Relaxed point defects in YWN3 (C2/c)

Each is one defect in a periodic cell, named by the atoms that it adds and removes. Nearby atoms may have rearranged, and its site needn't be the most stable one. Unless it was free, the lattice is the bulk crystal's, which may come from another functional.

O in place of one N atom (N35OW12Y12, charge -1), loosely relaxed in r2SCAN:
60
Lattice="0 -9.4858 0 -9.1717 0 -5.099 7.2668 -4.7429 -6.4132" pbc="T T T"
O -1.032 -13.132 -10.818
N -0.686 -7.001 -10.727
W -0.039 -8.612 -10.316
Y -2.345 -11.403 -10.053
W 0.754 -13.491 -9.999
Y -2.255 -5.52 -9.943
N 1.345 -11.816 -9.671
N -3.923 -7.013 -9.377
N -3.704 -3.649 -9.329
N -1.175 -9.466 -9.001
N 1.426 -4.779 -8.407
N 3.623 -10.516 -8.171
N 3.891 -7.211 -8.136
N -4.513 -9.413 -8.041
N -1.574 -11.953 -7.764
W 4.579 -5.605 -7.755
N -1.913 -5.753 -7.675
Y 2.223 -8.615 -7.468
Y 2.273 -12.281 -7.44
W -0.914 -10.343 -7.344
W -0.046 -5.524 -7.319
Y -3.208 -7.499 -7.082
Y -3.208 -3.911 -7.007
N 0.583 -7.143 -6.859
W -6.429 -5.597 -6.906
N 0.845 -10.491 -6.779
W -5.591 -10.339 -6.717
N -4.67 -5.803 -6.363
N 3.529 -4.697 -6.408
N -4.831 -2.43 -6.352
N -2.038 -9.487 -6.034
N 5.592 -9.489 -5.97
N -7.526 -4.734 -5.564
N 0.095 -4.657 -5.624
N 2.999 -11.735 -5.168
N 2.721 -8.381 -5.168
N -5.507 -9.581 -4.989
W 3.7 -3.845 -4.753
N -2.544 -7.044 -4.722
N -2.769 -3.72 -4.7
W 4.495 -8.592 -4.634
Y 1.355 -10.313 -4.483
Y 1.291 -6.639 -4.54
W -1.816 -8.633 -4.364
W -0.981 -3.868 -4.228
Y -4.227 -5.649 -4.04
Y -4.167 -1.948 -4.02
N -0.045 -8.421 -3.845
N -0.304 -2.265 -3.8
N 2.545 -4.732 -3.477
N -5.534 -3.721 -3.373
N -2.871 -9.527 -3.032
N -0.735 -4.751 -2.564
N 1.815 -10.532 -2.172
N 2.029 -7.178 -2.216
Y 0.414 -8.635 -1.543
Y 0.426 -2.782 -1.509
W -1.874 -5.585 -1.235
N -1.189 -7.184 -0.818
N -0.925 -1.025 -0.814

O in place of one N atom (N35OW12Y12, atomic moments summing to 0.8 μB), loosely relaxed in r2SCAN:
60
Lattice="0 -9.4858 0 -9.1717 0 -5.099 7.2668 -4.7429 -6.4132" pbc="T T T"
N -0.983 -13.186 -10.711
N -0.734 -7.05 -10.711
W -0.035 -8.645 -10.32
Y -2.354 -11.445 -10.02
Y -2.351 -5.588 -10.026
N -3.759 -3.704 -9.358
N -3.997 -7.029 -9.334
N -1.142 -9.518 -8.996
N 0.992 -4.743 -8.535
N 3.853 -7.19 -8.181
N 3.617 -10.513 -8.14
N -4.44 -9.491 -8.068
W 4.553 -5.601 -7.78
N -1.618 -11.967 -7.704
N -1.864 -5.788 -7.718
Y 2.239 -12.293 -7.539
Y 2.23 -8.651 -7.49
W -0.928 -10.362 -7.323
W -0.093 -5.608 -7.206
Y -3.293 -3.891 -7.059
Y -3.246 -7.539 -7.039
W -6.409 -5.611 -6.898
N 0.84 -10.543 -6.806
W -5.574 -10.348 -6.756
N 0.662 -7.165 -6.768
N 3.423 -4.753 -6.46
N -4.639 -5.78 -6.368
N -4.893 -2.464 -6.336
N -2.025 -9.467 -6.002
N 5.617 -9.508 -5.937
N -7.522 -4.746 -5.58
O 0.104 -4.806 -5.427
N 2.945 -11.795 -5.195
N 2.731 -8.484 -5.168
N -5.352 -9.488 -5.105
W 3.646 -3.897 -4.796
N -2.475 -6.995 -4.75
N -2.758 -3.686 -4.719
W 4.502 -8.636 -4.629
Y 1.335 -10.339 -4.496
Y 1.389 -6.742 -4.492
W -1.809 -8.604 -4.341
W -1.014 -3.886 -4.161
Y -4.151 -5.593 -4.052
Y -4.179 -1.922 -4.057
W -6.471 -8.618 -3.777
N -0.037 -8.447 -3.816
N -0.305 -2.292 -3.806
N 2.527 -4.768 -3.474
N -5.755 -7.015 -3.373
N -5.535 -3.705 -3.38
N -2.937 -9.464 -3.024
N -0.782 -4.696 -2.49
N 1.827 -10.529 -2.186
N 2.09 -7.217 -2.202
Y 0.445 -8.649 -1.499
Y 0.452 -2.794 -1.496
W -1.888 -5.605 -1.191
N -1.197 -7.208 -0.822
N -0.947 -1.046 -0.823

O in place of one N atom (N95OW32Y32, charge +1), relaxed in r2SCAN:
160
Lattice="9.1717 -9.4858 5.099 -9.1717 -9.4858 -5.099 12.7463 0 -6.8512" pbc="T T T"
N 4.566 -8.43 -11.109
Y 3.112 -10.342 -10.447
N 1.741 -8.45 -9.777
N -1.147 -9.483 -8.971
N 6.493 -9.464 -8.975
N 9.109 -15.274 -8.579
N 9.347 -11.94 -8.596
N 9.101 -5.779 -8.592
W 10.034 -10.344 -8.186
N 3.872 -7.207 -8.172
N 3.618 -10.531 -8.136
Y 7.716 -13.389 -7.906
Y 7.779 -7.519 -7.86
Y 7.716 -3.885 -7.903
W 4.566 -5.613 -7.758
W 5.382 -10.341 -7.617
Y 2.221 -12.29 -7.46
Y 2.229 -8.642 -7.461
W -0.931 -10.346 -7.307
N 6.329 -15.267 -7.229
N 6.082 -11.931 -7.225
N 6.342 -5.801 -7.248
N 8.917 -9.48 -6.861
N 0.841 -10.524 -6.788
N 0.6 -7.195 -6.778
N 3.442 -14.224 -6.429
N 11.09 -14.225 -6.395
N 3.455 -4.748 -6.435
N 11.093 -4.741 -6.397
N 13.936 -11.765 -6.052
N -2.05 -9.482 -5.981
N 5.61 -9.483 -5.963
N 13.687 -8.441 -6.032
N 13.934 -2.272 -6.043
N 8.457 -16.512 -5.605
W 14.621 -13.361 -5.644
N 8.206 -13.181 -5.597
N 8.457 -7.03 -5.613
W 14.623 -3.872 -5.64
N 8.208 -3.704 -5.594
Y 12.304 -10.325 -5.353
Y 12.305 -6.683 -5.355
Y 12.248 -16.149 -5.333
W 9.138 -18.111 -5.2
N 2.972 -11.769 -5.172
W 9.146 -8.627 -5.193
N 2.724 -8.441 -5.154
W 9.976 -13.356 -5.074
W 9.978 -3.882 -5.071
N -5.39 -9.495 -5.039
Y 6.821 -15.066 -4.922
Y 6.824 -11.426 -4.919
Y 6.819 -5.585 -4.916
Y 6.823 -1.944 -4.914
W 3.663 -13.364 -4.766
W 3.667 -3.885 -4.768
N 10.664 -11.762 -4.665
N 10.915 -8.443 -4.678
N -2.512 -7.022 -4.728
N 10.665 -2.285 -4.66
W 4.493 -8.621 -4.632
Y 1.337 -10.329 -4.477
Y 1.339 -6.683 -4.478
N 13.516 -14.243 -4.325
W -1.825 -8.62 -4.319
N 13.512 -4.739 -4.318
N 5.191 -16.513 -4.219
W -0.981 -13.368 -4.196
N 5.435 -13.181 -4.248
N 5.185 -7.027 -4.231
N 5.436 -3.702 -4.242
Y -4.126 -11.444 -4.034
N 8.028 -9.484 -3.877
N -0.299 -11.77 -3.787
N 15.676 -9.484 -3.843
W -6.447 -8.615 -3.755
N -0.055 -8.442 -3.803
N 18.525 -11.941 -3.5
N 2.556 -14.231 -3.437
N 10.207 -14.23 -3.417
N 2.553 -4.744 -3.443
N 10.195 -4.742 -3.409
O -5.691 -7.006 -3.334
W 19.209 -10.343 -3.088
N 13.042 -7.195 -3.061
N 12.795 -10.526 -3.043
N -2.951 -9.473 -2.994
N 4.716 -9.484 -2.971
Y 16.884 -7.543 -2.804
W 13.73 -5.599 -2.653
N 7.317 -15.257 -2.608
N 7.563 -11.941 -2.625
N 7.312 -5.785 -2.609
N 7.557 -2.456 -2.618
N -0.758 -14.227 -2.53
W 14.564 -10.347 -2.516
N -0.764 -4.739 -2.535
Y 11.411 -12.283 -2.371
Y 11.412 -8.638 -2.366
N 2.082 -16.689 -2.169
N 1.832 -10.526 -2.167
W 8.25 -10.346 -2.213
N 2.078 -7.196 -2.185
W 9.09 -15.083 -2.087
N 15.253 -11.943 -2.111
W 9.083 -5.606 -2.083
Y 5.951 -17.013 -1.931
Y 5.927 -13.371 -1.942
Y 5.925 -7.543 -1.93
Y 5.926 -3.903 -1.932
W 2.774 -15.091 -1.775
N 18.093 -9.486 -1.764
W 2.768 -5.601 -1.776
N 10.021 -10.527 -1.694
N 9.774 -7.2 -1.674
W 3.602 -10.346 -1.645
W 3.597 -0.858 -1.645
Y 0.445 -12.282 -1.493
Y 0.452 -8.64 -1.49
Y 0.442 -2.799 -1.487
N 4.538 -5.784 -1.255
N 4.541 -15.275 -1.235
W -1.868 -15.09 -1.206
N 4.292 -11.942 -1.235
W -1.87 -5.602 -1.209
N 4.288 -2.448 -1.239
N 7.135 -9.486 -0.889
N -1.167 -16.68 -0.776
N -0.943 -10.523 -0.818
N 14.781 -9.488 -0.849
N -1.19 -7.198 -0.802
N 1.653 -4.733 -0.452
N 1.66 -14.236 -0.447
N 9.314 -14.222 -0.423
N 9.306 -4.744 -0.419
N 12.148 -11.776 -0.075
N 11.903 -8.442 -0.052
N 3.825 -9.485 0.019
N 6.426 -13.181 0.378
N 6.669 -7.028 0.364
N 6.418 -3.705 0.38
W 13.671 -8.62 0.474
Y 10.516 -10.331 0.608
Y 10.515 -6.683 0.618
W 7.357 -8.622 0.771
W 8.2 -13.362 0.9
Y 5.078 -15.019 1.044
Y 5.032 -11.416 1.057
Y 5.032 -5.593 1.056
N 8.885 -11.769 1.315
W 2.711 -8.623 1.344
N 9.13 -8.443 1.298
N 3.649 -13.197 1.729
N 3.649 -3.698 1.733
N 3.399 -7.028 1.754
N 6.247 -9.482 2.101
N 13.88 -9.476 2.149
N 11.01 -10.532 2.928
Y 9.61 -8.642 3.588
N 8.237 -10.516 4.29

O in place of one N atom (N35OW12Y12, charge +1), loosely relaxed in HSE06:
60
Lattice="0 -9.4858 0 -9.1717 0 -5.099 7.2668 -4.7429 -6.4132" pbc="T T T"
N -0.911 -13.178 -10.676
N -0.723 -7.03 -10.705
W -0.024 -8.619 -10.321
Y -2.393 -11.417 -10.003
Y -2.366 -5.605 -10.019
N -3.982 -7.04 -9.328
N -3.736 -3.711 -9.349
N -1.121 -9.52 -9.009
N 0.998 -4.703 -8.518
N 3.86 -7.188 -8.161
N 3.627 -10.531 -8.149
N -4.484 -9.463 -8.039
W 4.563 -5.604 -7.773
N -1.622 -11.935 -7.732
N -1.859 -5.781 -7.703
Y 2.236 -8.638 -7.471
Y 2.296 -12.261 -7.421
W -0.914 -10.354 -7.337
W -0.102 -5.598 -7.165
Y -3.229 -7.529 -7.032
Y -3.249 -3.896 -7.04
W -6.397 -5.608 -6.889
N 0.853 -10.542 -6.812
N 0.607 -7.179 -6.797
W -5.589 -10.348 -6.741
N 3.463 -4.726 -6.449
N -4.879 -2.438 -6.355
N -4.638 -5.793 -6.335
N -2.013 -9.47 -6.014
N 5.578 -9.505 -5.932
N -7.493 -4.725 -5.569
N 0.111 -4.766 -5.503
N 2.962 -11.797 -5.172
N 2.723 -8.446 -5.16
N -5.416 -9.527 -5.027
W 3.671 -3.896 -4.778
N -2.519 -7.048 -4.73
N -2.753 -3.708 -4.723
W 4.481 -8.621 -4.615
Y 1.335 -10.334 -4.493
Y 1.34 -6.695 -4.479
W -1.812 -8.631 -4.345
W -0.988 -3.883 -4.18
Y -4.097 -5.55 -4.055
Y -4.136 -1.96 -4.035
N -0.05 -8.448 -3.809
N -0.289 -2.3 -3.8
W -6.457 -8.63 -3.747
N 2.569 -4.778 -3.465
N -5.524 -3.717 -3.375
O -5.684 -7.033 -3.344
N -2.926 -9.503 -3.026
N -0.783 -4.719 -2.509
N 1.831 -10.537 -2.18
N 2.069 -7.194 -2.164
Y 0.434 -8.643 -1.519
Y 0.442 -2.795 -1.495
W -1.878 -5.602 -1.189
N -1.164 -7.18 -0.789
N -0.94 -1.034 -0.818

O in place of one N atom (N35OW12Y12, atomic moments summing to 0.9 μB), loosely relaxed in HSE06:
60
Lattice="0 -9.4858 0 -9.1717 0 -5.099 7.2668 -4.7429 -6.4132" pbc="T T T"
N -0.942 -13.164 -10.703
N -0.714 -7.014 -10.696
W -0.023 -8.609 -10.321
Y -2.382 -11.426 -10.022
Y -2.366 -5.591 -10.01
N -3.965 -7.027 -9.332
N -3.735 -3.7 -9.342
N -1.12 -9.518 -9.019
N 1.034 -4.729 -8.472
N 3.862 -7.192 -8.16
N 3.628 -10.525 -8.148
N -4.471 -9.451 -8.059
W 4.564 -5.607 -7.777
N -1.616 -11.932 -7.727
N -1.854 -5.777 -7.697
Y 2.24 -8.638 -7.46
Y 2.269 -12.268 -7.448
W -0.909 -10.349 -7.342
W -0.093 -5.603 -7.158
Y -3.26 -7.544 -7.055
Y -3.242 -3.898 -7.025
W -6.401 -5.594 -6.896
N 0.854 -10.534 -6.807
N 0.609 -7.193 -6.785
W -5.581 -10.364 -6.739
N 3.474 -4.721 -6.455
N -4.647 -5.795 -6.341
N -4.84 -2.447 -6.326
N -2.01 -9.466 -6.027
N 5.588 -9.509 -5.938
N -7.491 -4.707 -5.573
N 0.119 -4.77 -5.491
N 2.962 -11.795 -5.176
N 2.724 -8.448 -5.155
N -5.433 -9.512 -5.053
W 3.676 -3.889 -4.783
N -2.528 -7.053 -4.733
N -2.752 -3.725 -4.708
W 4.491 -8.617 -4.617
Y 1.343 -10.33 -4.483
Y 1.342 -6.702 -4.48
W -1.813 -8.633 -4.354
W -0.987 -3.886 -4.176
Y -4.151 -1.962 -4.05
Y -4.129 -5.588 -4.048
N -0.053 -8.446 -3.813
N -0.29 -2.297 -3.804
W -6.484 -8.667 -3.734
N 2.569 -4.77 -3.475
N -5.526 -3.724 -3.368
O -5.669 -7.046 -3.282
N -2.922 -9.516 -3.038
N -0.767 -4.714 -2.503
N 1.82 -10.526 -2.185
N 2.053 -7.172 -2.177
Y 0.443 -8.641 -1.508
Y 0.448 -2.774 -1.498
W -1.876 -5.599 -1.193
N -1.167 -7.18 -0.801
N -0.941 -1.032 -0.821
